Relaxed point defects in Al8Ge (I4/mmm)

Each is one defect in a periodic cell, named by the atoms that it adds and removes. Nearby atoms may have rearranged, and its site needn't be the most stable one. Unless it was free, the lattice is the bulk crystal's, which may come from another functional.

One interstitial Ne atom (Al64Ge8Ne), relaxed in r2SCAN with the lattice free:
73
Lattice="8.5557 -0.028 8.0408 0.0279 -8.5557 -8.0408 -17.0628 17.2717 -16.1929" pbc="T T T"
Al -14.193 8.716 -20.343
Al -12.76 10.065 -18.351
Al -15.679 12.984 -18.351
Al -12.779 7.254 -18.32
Al -11.395 8.733 -16.296
Ne -14.182 11.562 -16.267
Al -11.135 6.026 -16.18
Al -7.112 7.291 -14.356
Al -9.869 10.048 -14.356
Al -7.197 1.38 -14.333
Al -7.142 4.393 -14.251
Al -12.747 12.997 -14.314
Al -9.941 7.22 -14.158
Al -5.911 2.665 -12.419
Al -5.816 5.994 -12.402
Al -11.166 11.344 -12.402
Al -11.245 14.499 -12.427
Al -8.472 11.523 -12.302
Al -5.66 -0.023 -12.212
Al -8.558 5.743 -12.217
Ge -8.533 8.627 -12.205
Ge -4.322 4.255 -11.422
Al -7.1 10.06 -10.272
Al -9.935 12.937 -10.279
Al -9.956 15.788 -10.296
Al -4.256 -1.38 -10.201
Al -4.264 1.432 -10.225
Al -7.145 4.313 -10.225
Al -7.086 7.15 -10.235
Al -10.01 10.074 -10.235
Ge -4.179 4.398 -9.105
Ge -8.586 8.575 -8.258
Al -5.662 8.587 -8.255
Al -8.573 11.498 -8.255
Al -8.456 14.321 -8.256
Al -2.855 -2.862 -8.19
Al -2.871 -0.028 -8.184
Al -2.702 2.685 -8.086
Al -5.892 5.874 -8.086
Al -1.415 -1.421 -6.224
Al -1.422 4.318 -6.167
Al -4.259 7.155 -6.167
Al -4.212 9.991 -6.211
Al 1.457 -7.134 -6.11
Al 1.423 -4.292 -6.138
Al 1.429 -1.458 -6.104
Al -1.451 1.422 -6.104
Ge -4.284 4.292 -6.006
Ge -0.005 -0.012 -4.158
Al -0.044 2.888 -4.171
Al -2.862 8.575 -4.176
Al 2.843 -5.747 -4.093
Al 0.013 -2.893 -4.137
Al 2.848 -2.853 -4.125
Al -2.846 2.841 -4.125
Al -2.835 5.742 -4.135
Ge 4.328 -4.263 -2.161
Al 1.462 1.455 -2.161
Al -1.401 4.293 -2.16
Al -1.449 7.128 -2.157
Al 1.453 -1.446 -2.147
Al -1.439 1.446 -2.147
Ge 0.01 0.003 -0.172
Al 5.801 -5.747 -0.124
Al 2.843 -2.79 -0.124
Al 2.875 -0.012 -0.145
Al -0.005 2.869 -0.145
Al -0.049 5.677 -0.144
Al 2.736 2.729 -0.035
Al 7.164 -4.316 1.866
Al 4.274 -1.426 1.866
Al 4.271 1.389 1.903
Al 5.67 -0.021 3.903
